Relaxed structures from a DFT study of Mn at the (11-21)[1-100] symmetric tilt grain boundary in hcp Ru

They can include metastable forms and reference structures, such as a clean host or a free molecule. Learned potentials proposed many of the starting structures, and made any amorphous part.

A slab (MnRu160, net moment 3.7 μB), relaxed in r2SCAN with the first 28 atoms held:
161
Lattice="9.3673 0 0 -4.6836 8.9433 0 0 0 37.85" pbc="T T F"
Ru 1.324 0.808 16.659
Ru 6.008 0.808 16.659
Ru -1.018 5.279 16.659
Ru 3.666 5.279 16.659
Ru -0.171 2.824 17.26
Ru 4.512 2.824 17.26
Ru -2.513 7.295 17.26
Ru 2.17 7.295 17.26
Ru 3.639 0.375 17.881
Ru 8.323 0.375 17.881
Ru 1.298 4.847 17.881
Ru 5.981 4.847 17.881
Ru 2.342 2.521 18.608
Ru 7.025 2.521 18.608
Ru 0 6.993 18.608
Ru 4.683 6.993 18.608
Ru 1.017 0.392 19.326
Ru 5.701 0.392 19.326
Ru -1.324 4.863 19.326
Ru 3.359 4.863 19.326
Ru 0.151 2.844 19.934
Ru 4.834 2.844 19.934
Ru -2.191 7.316 19.934
Ru 2.492 7.316 19.934
Ru 3.34 0.829 20.549
Ru 8.024 0.829 20.549
Ru 0.998 5.301 20.549
Ru 5.682 5.301 20.549
Ru 1.372 4.048 6.491
Ru 6.055 4.048 6.491
Ru -0.97 8.52 6.491
Ru 3.713 8.52 6.491
Ru 2.156 1.631 7.057
Ru 6.84 1.631 7.057
Ru -0.186 6.103 7.057
Ru 4.498 6.103 7.057
Ru -0.954 3.68 7.615
Ru 3.73 3.68 7.615
Ru -3.296 8.151 7.615
Ru 1.388 8.152 7.615
Ru -0.177 1.22 8.223
Ru 4.507 1.22 8.222
Ru -2.519 5.691 8.222
Ru 2.165 5.691 8.222
Ru 1.351 3.26 8.921
Ru 6.035 3.26 8.921
Ru -0.99 7.732 8.921
Ru 3.693 7.732 8.921
Ru 2.139 0.818 9.547
Ru 6.823 0.818 9.547
Ru -0.202 5.289 9.547
Ru 4.481 5.289 9.547
Ru -0.976 2.84 10.2
Ru 3.707 2.84 10.2
Ru -3.318 7.312 10.2
Ru 1.366 7.312 10.2
Ru -0.197 0.406 10.841
Ru 4.487 0.406 10.841
Ru -2.538 4.878 10.841
Ru 2.145 4.878 10.841
Ru 1.364 2.434 11.499
Ru 6.047 2.434 11.499
Ru -0.978 6.906 11.499
Ru 3.706 6.906 11.499
Ru -0.194 4.467 12.13
Ru 4.49 4.467 12.13
Ru -2.536 8.939 12.13
Ru 2.148 8.939 12.131
Ru -0.981 2.031 12.766
Ru 3.703 2.031 12.766
Ru -3.322 6.503 12.766
Ru 1.361 6.503 12.766
Ru 2.146 4.063 13.412
Ru 6.83 4.063 13.412
Ru -0.196 8.534 13.412
Ru 4.488 8.534 13.412
Ru 1.364 1.62 14.065
Ru 6.048 1.619 14.065
Ru -0.978 6.091 14.065
Ru 3.706 6.091 14.066
Ru -0.199 3.651 14.716
Ru 4.485 3.651 14.716
Ru -2.541 8.122 14.716
Ru 2.143 8.122 14.716
Ru 3.701 1.198 15.354
Ru 8.385 1.198 15.354
Ru 1.359 5.67 15.354
Ru 6.043 5.67 15.354
Ru 2.178 3.226 15.995
Ru 6.861 3.227 15.995
Ru -0.165 7.698 15.995
Ru 4.519 7.698 15.995
Ru 2.49 3.248 21.212
Ru 7.174 3.247 21.211
Ru 0.148 7.719 21.213
Ru 4.832 7.719 21.212
Ru -1.38 5.693 21.85
Ru 0.962 1.222 21.85
Ru 5.645 1.222 21.851
Ru 3.303 5.693 21.85
Ru 0.177 3.672 22.488
Ru 4.861 3.672 22.488
Ru -2.164 8.144 22.488
Ru 2.519 8.144 22.487
Ru 3.299 1.64 23.142
Ru 7.983 1.64 23.142
Ru 0.957 6.112 23.143
Ru 5.641 6.112 23.141
Ru 2.517 4.08 23.79
Ru 7.2 4.08 23.789
Ru 0.174 8.553 23.79
Ru 4.859 8.553 23.79
Ru 0.957 2.052 24.437
Ru 5.641 2.052 24.436
Ru -1.383 6.523 24.433
Ru 3.3 6.525 24.432
Ru 2.513 0.02 25.073
Ru 7.2 0.02 25.075
Ru 0.173 4.49 25.076
Ru 4.857 4.492 25.075
Ru 3.301 2.455 25.716
Ru 7.983 2.455 25.718
Ru 0.958 6.929 25.716
Ru 5.642 6.928 25.715
Ru 2.517 4.895 26.35
Ru 0.177 0.425 26.356
Ru 4.86 0.425 26.358
Ru -2.166 4.894 26.353
Ru 0.957 2.87 27.012
Ru 5.638 2.869 27.014
Ru -1.387 7.343 27.002
Ru 3.295 7.338 27.006
Ru 4.858 5.304 27.649
Ru 2.523 0.834 27.653
Ru 7.199 0.828 27.651
Ru 0.179 5.302 27.657
Ru -1.382 3.274 28.304
Ru 3.298 3.285 28.299
Ru -3.728 7.748 28.304
Ru 0.953 7.751 28.308
Ru 0.171 1.247 28.936
Ru 4.849 1.254 28.945
Ru -2.175 5.712 28.915
Ru 2.5 5.721 28.928
Ru 0.97 3.679 29.633
Ru 5.671 3.705 29.596
Ru -1.37 8.128 29.592
Ru 3.324 8.147 29.599
Ru 2.52 1.676 30.237
Ru 7.211 1.663 30.244
Ru 0.196 6.135 30.231
Ru 4.87 6.135 30.242
Ru -1.383 4.096 30.797
Ru 3.316 4.093 30.796
Ru -3.739 8.556 30.816
Ru 0.959 8.569 30.816
Ru 0.159 2.02 31.37
Ru 4.878 2.059 31.393
Ru -2.186 6.486 31.377
Ru 2.535 6.524 31.357
Mn -1.358 8.923 32.107
